Relaxed crystal structures

Ba3TaF11 (Fmmm), relaxed in r2SCAN+rVV10:
{"group": "Fmmm", "cell": {"a": 5.929, "b": 16.363, "c": 19.9}, "sites": [["Ba", "8h", 0, 0.1726, 0], ["Ba", "16m", 0, 0.1531, 0.3282], ["Ta", "8i", 0, 0, 0.1379], ["F", "8f", 0.25, 0.25, 0.25], ["F", "16j", 0.25, 0.25, 0.0883], ["F", "16m", 0, 0.1045, 0.1926], ["F", "16n", 0.2146, 0, 0.3122], ["F", "32p", 0.2033, 0.0733, 0.083]]}

Sr3TaF11 (Fmmm), relaxed in r2SCAN+rVV10:
{"group": "Fmmm", "cell": {"a": 5.707, "b": 15.682, "c": 18.639}, "sites": [["Sr", "8h", 0, 0.1765, 0], ["Sr", "16m", 0, 0.1551, 0.3286], ["Ta", "8i", 0, 0, 0.1348], ["F", "8f", 0.25, 0.25, 0.25], ["F", "16j", 0.25, 0.25, 0.0879], ["F", "16m", 0, 0.1084, 0.1947], ["F", "16n", 0.205, 0, 0.313], ["F", "32p", 0.2114, 0.0774, 0.0775]]}

Ca3TaF11 (P-1), relaxed in r2SCAN+rVV10:
{"group": "P-1", "cell": {"a": 5.571, "b": 9.04, "c": 7.862, "alpha": 89.24, "beta": 76.04, "gamma": 74.1}, "sites": [["Ta", "2i", 0.7871, 0.2697, 0.0094], ["Ca", "2i", 0.807, -0.0087, 0.3493], ["Ca", "2i", 0.1629, 0.3332, 0.3127], ["Ca", "2i", 0.4643, 0.65, 0.3431], ["F", "2i", 0.9439, 0.1727, 0.4885], ["F", "2i", 0.4348, 0.1654, 0.5067], ["F", "2i", 0.772, 0.4999, 0.4704], ["F", "2i", 0.5643, 0.3754, 0.249], ["F", "2i", 0.8318, 0.4023, 0.7987], ["F", "2i", -0.0502, 0.407, 0.0935], ["F", "2i", 0.4414, 0.3651, 0.9729], ["F", "2i", 0.9928, 0.1433, 0.1618], ["F", "2i", 0.7629, 0.1383, 0.8134], ["F", "2i", 0.1502, 0.1852, 0.8629], ["F", "2i", 0.583, 0.1289, 0.1327]]}

Pb3TaF11 (Fmmm), relaxed in r2SCAN+rVV10:
{"group": "Fmmm", "cell": {"a": 5.775, "b": 15.776, "c": 18.938}, "sites": [["Pb", "8h", 0, 0.1767, 0], ["Pb", "16m", 0, 0.1572, 0.3276], ["Ta", "8i", 0, 0, 0.1331], ["F", "8f", 0.25, 0.25, 0.25], ["F", "16j", 0.25, 0.25, 0.0973], ["F", "16m", 0, 0.1092, 0.1896], ["F", "16n", 0.2117, 0, 0.3146], ["F", "32p", 0.208, 0.0766, 0.0745]]}

K3TaF8 (P63mc), relaxed in r2SCAN+rVV10:
{"group": "P6_3mc", "cell": {"a": 8.15, "c": 6.155}, "sites": [["K", "6c", 0.8454, 0.1546, 0.25], ["Ta", "2b", "1/3", "2/3", 0.2441], ["F", "2a", 0, 0, 0.0081], ["F", "2b", "1/3", "2/3", 0.5631], ["F", "6c", 0.1997, 0.8003, 0.3229], ["F", "6c", 0.4392, 0.5608, 0.035]]}

K3TaF8 (P63mc), relaxed in r2SCAN:
{"group": "P6_3mc", "cell": {"a": 8.224, "c": 6.24}, "sites": [["K", "6c", 0.8458, 0.1542, 0.25], ["Ta", "2b", "1/3", "2/3", 0.2453], ["F", "2a", 0, 0, 0.0081], ["F", "2b", "1/3", "2/3", 0.5602], ["F", "6c", 0.2006, 0.7994, 0.3234], ["F", "6c", 0.4381, 0.5619, 0.039]]}

Ba3TaF11 (Cmcm), relaxed in r2SCAN+rVV10:
{"group": "Cmcm", "cell": {"a": 10.982, "b": 13.304, "c": 5.911}, "sites": [["Ba", "4c", 0, 0.1029, 0.25], ["Ba", "8g", 0.2144, 0.3878, 0.25], ["Ta", "4c", 0, 0.7001, 0.25], ["F", "4c", 0, 0.8593, 0.25], ["F", "8e", 0.1503, 0, 0], ["F", "8f", 0, 0.3927, 0.02], ["F", "8g", 0.1571, 0.6121, 0.25], ["F", "16h", 0.1216, 0.2403, 0.5173]]}

Ba3TaF11 (Cmc21), relaxed in r2SCAN+rVV10:
{"group": "Cmc2_1", "cell": {"a": 10.702, "b": 12.614, "c": 6.775}, "sites": [["Ba", "4a", 0, 0.0947, 0], ["Ba", "8b", 0.2047, 0.3896, 0.012], ["Ta", "4a", 0, 0.3031, 0.5147], ["F", "4a", 0, 0.1541, 0.4079], ["F", "4a", 0, 0.291, 0.0318], ["F", "4a", 0, 0.4226, 0.3267], ["F", "8b", 0.1126, 0.2238, 0.7032], ["F", "8b", 0.1141, 0.4102, 0.6424], ["F", "8b", 0.1549, 0.0012, 0.7551], ["F", "8b", 0.16, 0.2853, 0.3617]]}

Pb3TaF11 (Cmcm), relaxed in r2SCAN+rVV10:
{"group": "Cmcm", "cell": {"a": 10.743, "b": 12.58, "c": 5.79}, "sites": [["Pb", "4c", 0, 0.0976, 0.25], ["Pb", "8g", 0.2124, 0.3908, 0.25], ["Ta", "4c", 0, 0.6992, 0.25], ["F", "4c", 0, 0.8656, 0.25], ["F", "8e", 0.1489, 0, 0], ["F", "8f", 0, 0.3953, 0.0306], ["F", "8g", 0.1571, 0.6017, 0.25], ["F", "16h", 0.1262, 0.2387, 0.5164]]}

Sr3TaF11 (Cmcm), relaxed in r2SCAN+rVV10:
{"group": "Cmcm", "cell": {"a": 10.558, "b": 12.521, "c": 5.654}, "sites": [["Sr", "4c", 0, 0.0978, 0.25], ["Sr", "8g", 0.2152, 0.3889, 0.25], ["Ta", "4c", 0, 0.7003, 0.25], ["F", "4c", 0, 0.8667, 0.25], ["F", "8e", 0.1515, 0, 0], ["F", "8f", 0, 0.3963, 0.0322], ["F", "8g", 0.1614, 0.6067, 0.25], ["F", "16h", 0.126, 0.2362, 0.5051]]}

Sr3TaF11 (P21/c), relaxed in r2SCAN+rVV10:
{"group": "P2_1/c", "cell": {"a": 8.377, "b": 5.767, "c": 18.556, "beta": 111.76}, "sites": [["Sr", "4e", 0.3688, 0.0059, 0.064], ["Sr", "4e", 0.3, 0.0057, 0.3811], ["Sr", "4e", 0.6905, 0.005, 0.282], ["Ta", "4e", -0.0024, 0.0222, 0.1326], ["F", "4e", -0.0038, 0.1658, 0.6763], ["F", "4e", 0.0081, 0.2528, 0.8074], ["F", "4e", 0.1564, 0.2006, 0.9461], ["F", "4e", 0.8425, 0.1982, 0.8913], ["F", "4e", 0.1587, 0.2179, 0.0997], ["F", "4e", 0.8462, 0.2129, 0.0435], ["F", "4e", 0.2085, 0.0411, 0.2301], ["F", "4e", 0.775, 0.0448, 0.1539], ["F", "4e", 0.5015, 0.2678, 0.0001], ["F", "4e", 0.5108, 0.2687, 0.1737], ["F", "4e", 0.4872, 0.2496, 0.3296]]}

Ba2TaF9 (P-62m), relaxed in r2SCAN:
{"group": "P-62m", "cell": {"a": 10.253, "c": 5.488}, "sites": [["Ba", "3f", 0.386, 0, 0], ["Ba", "3g", 0.7276, 0, 0.5], ["Ta", "1a", 0, 0, 0], ["Ta", "2d", "1/3", "2/3", 0.5], ["F", "3f", 0.7901, 0, 0], ["F", "6i", 0.1431, 0, 0.253], ["F", "6k", 0.1457, 0.4448, 0.5], ["F", "12l", 0.1795, 0.6443, 0.2443]]}

Sr3TaF11 (Cmce), relaxed in r2SCAN+rVV10:
{"group": "Cmce", "cell": {"a": 15.766, "b": 5.709, "c": 18.565}, "sites": [["Sr", "8d", 0.1758, 0, 0], ["Sr", "16g", 0.1558, 0.026, 0.3286], ["Ta", "8f", 0, 0.0555, 0.1349], ["F", "8e", 0.25, 0.289, 0.25], ["F", "8f", 0, 0.1195, 0.6708], ["F", "8f", 0, 0.2064, 0.7991], ["F", "16g", 0.0771, 0.1804, 0.913], ["F", "16g", 0.0772, 0.2359, 0.0688], ["F", "16g", 0.1074, 0.0893, 0.1947], ["F", "16g", 0.2495, 0.243, 0.5875]]}
